Relaxed structures: F-43m CdS(100) on Cmcm SnSe(010)

2 cells of CdS(100) on 2 of SnSe(010), with [001] along [101]; the film is strained by +2.7% and +2.0% in the plane and −3.8% along its normal. The learned potential PET-MAD placed the film on the substrate, for up to three pairs of terminations. DFT then relaxed up to 6 Å on each side of the interface, with the rest of the substrate held and the rest of the film rigid, and the same atoms of each slab alone.

The strained slab of F-43m CdS(100) alone (16 Cd and 16 S atoms), relaxed in r2SCAN+rVV10:
32
Lattice="4.2284 4.2553 0 -4.2284 4.2553 0 0 0 33.6" pbc="T T F"
Cd 0.639 6.733 6.735
S -1.259 2.485 6.903
S -1.69 6.74 6.907
Cd -1.476 4.608 8.332
Cd 2.752 4.614 8.335
S -3.59 4.601 9.775
S 0.637 4.626 9.776
Cd 0.638 2.486 11.161
Cd 0.638 6.741 11.161
S -1.476 2.487 12.58
S -1.476 6.742 12.58
Cd -1.476 4.613 13.979
Cd 2.752 4.613 13.979
S -3.59 4.614 15.398
S 0.638 4.614 15.398
Cd 0.638 2.486 16.798
Cd 0.638 6.741 16.798
S -1.476 2.487 18.216
S -1.476 6.742 18.216
Cd -1.476 4.613 19.616
Cd 2.752 4.613 19.616
S -3.59 4.614 21.035
S 0.638 4.614 21.035
Cd 0.638 2.486 22.434
Cd 0.638 6.741 22.434
S -1.464 2.492 23.838
S -1.489 6.75 23.839
Cd -1.481 4.62 25.263
Cd 2.756 4.62 25.268
S -3.59 4.426 26.713
S 0.635 4.834 26.701
Cd 0.636 2.504 26.865

The interface (16 Cd, 16 S, 16 Se and 16 Sn atoms), relaxed in r2SCAN+rVV10:
64
Lattice="4.2284 4.2553 0 -4.2284 4.2553 0 0 0 60.48" pbc="T T F"
Sn -3.308 4.089 7.129
Sn 0.921 4.089 7.129
Se -1.036 2.057 7.375
Se -1.036 6.312 7.375
Se -3.156 4.179 9.83
Se 1.073 4.179 9.83
Sn -1.209 1.939 10.078
Sn -1.209 6.195 10.078
Sn 1.057 2.128 13.066
Sn 1.057 6.383 13.066
Se -1.057 4.255 13.312
Se 3.171 4.255 13.312
Se 1.057 2.128 15.772
Se 1.057 6.383 15.772
Sn -1.057 4.255 16.018
Sn 3.171 4.255 16.018
Sn -3.171 4.255 18.935
Sn 1.057 4.255 18.935
Se -1.057 2.128 19.181
Se -1.057 6.383 19.181
Se -3.171 4.255 21.64
Se 1.057 4.255 21.64
Sn -1.057 2.128 21.887
Sn -1.057 6.383 21.887
Sn 1.142 2.035 24.869
Sn 1.143 6.441 24.898
Se -1.02 4.239 25.014
Se 3.265 4.24 25.039
Se 1.129 2.174 27.57
Se 1.129 6.298 27.603
Sn -0.822 4.227 27.774
Sn 3.092 4.227 27.775
S 1.018 4.164 30.411
Cd 0.728 2.47 32.085
Cd 0.729 5.857 32.088
S -1.356 2.042 33.412
S -1.359 6.278 33.41
Cd 2.919 4.159 34.839
Cd -1.345 4.16 34.856
S -3.444 4.156 36.242
S 0.785 4.156 36.242
Cd 0.785 2.027 37.642
Cd 0.785 6.283 37.642
S -1.329 2.028 39.06
S -1.329 6.284 39.06
Cd -1.329 4.155 40.46
Cd 2.899 4.155 40.46
S -3.444 4.156 41.879
S 0.785 4.156 41.879
Cd 0.785 2.027 43.278
Cd 0.785 6.283 43.278
S -1.329 2.028 44.697
S -1.329 6.284 44.697
Cd -1.329 4.155 46.097
Cd 2.899 4.155 46.097
S -3.444 4.156 47.516
S 0.785 4.156 47.516
Cd 0.785 2.049 48.903
Cd 0.79 6.26 48.907
S -1.325 2.037 50.333
S -1.328 6.292 50.328
Cd -1.818 4.17 51.658
Cd 3.388 4.164 51.656
S -3.442 4.14 53.397

The strained slab of F-43m CdS(100) alone (16 Cd and 16 S atoms), relaxed in r2SCAN+rVV10:
32
Lattice="4.2284 4.2553 0 -4.2284 4.2553 0 0 0 38.4" pbc="T T F"
S 0.897 4.139 7.677
Cd 0.767 2.512 9.411
Cd 0.775 5.773 9.405
S -1.329 6.267 10.749
S -1.331 2.022 10.756
Cd -1.342 4.147 12.168
Cd 2.933 4.142 12.158
S -3.433 4.146 13.567
S 0.795 4.146 13.567
Cd 0.795 2.017 14.967
Cd 0.795 6.272 14.967
S -1.319 2.018 16.386
S -1.319 6.273 16.386
Cd -1.319 4.145 17.785
Cd 2.909 4.145 17.785
S -3.433 4.146 19.204
S 0.795 4.146 19.204
Cd 0.795 2.017 20.604
Cd 0.795 6.272 20.604
S -1.319 2.018 22.023
S -1.319 6.273 22.023
Cd -1.319 4.145 23.422
Cd 2.909 4.145 23.422
S -3.433 4.146 24.841
S 0.795 4.146 24.841
Cd 0.795 2.039 26.228
Cd 0.8 6.25 26.233
S -1.314 2.026 27.659
S -1.318 6.282 27.653
Cd -1.807 4.16 28.983
Cd 3.399 4.154 28.982
S -3.431 4.13 30.723
